Relaxed crystal structures

YTe (P63/mmc), relaxed in r2SCAN:
{"group": "P6_3/mmc", "cell": {"a": 4.272, "c": 7.522}, "sites": [["Y", "2a", 0, 0, 0], ["Te", "2c", "1/3", "2/3", 0.25]]}

YIrTe (F-43m), relaxed in r2SCAN:
{"group": "F-43m", "cell": {"a": 6.529}, "sites": [["Y", "4a", 0, 0, 0], ["Te", "4b", 0.5, 0.5, 0.5], ["Ir", "4c", 0.25, 0.25, 0.25]]}

YRhTe (Pnma), relaxed in r2SCAN:
{"group": "Pnma", "cell": {"a": 7.258, "b": 4.484, "c": 7.891}, "sites": [["Y", "4c", 0.0021, 0.25, 0.6903], ["Rh", "4c", 0.2865, 0.25, 0.4243], ["Te", "4c", 0.1964, 0.25, 0.1007]]}

YSbTe (P4/nmm), relaxed in r2SCAN:
{"group": "P4/nmm", "origin": 2, "cell": {"a": 4.266, "c": 9.338}, "sites": [["Sb", "2a", 0.75, 0.25, 0], ["Y", "2c", 0.25, 0.25, 0.2769], ["Te", "2c", 0.25, 0.25, 0.6233]]}
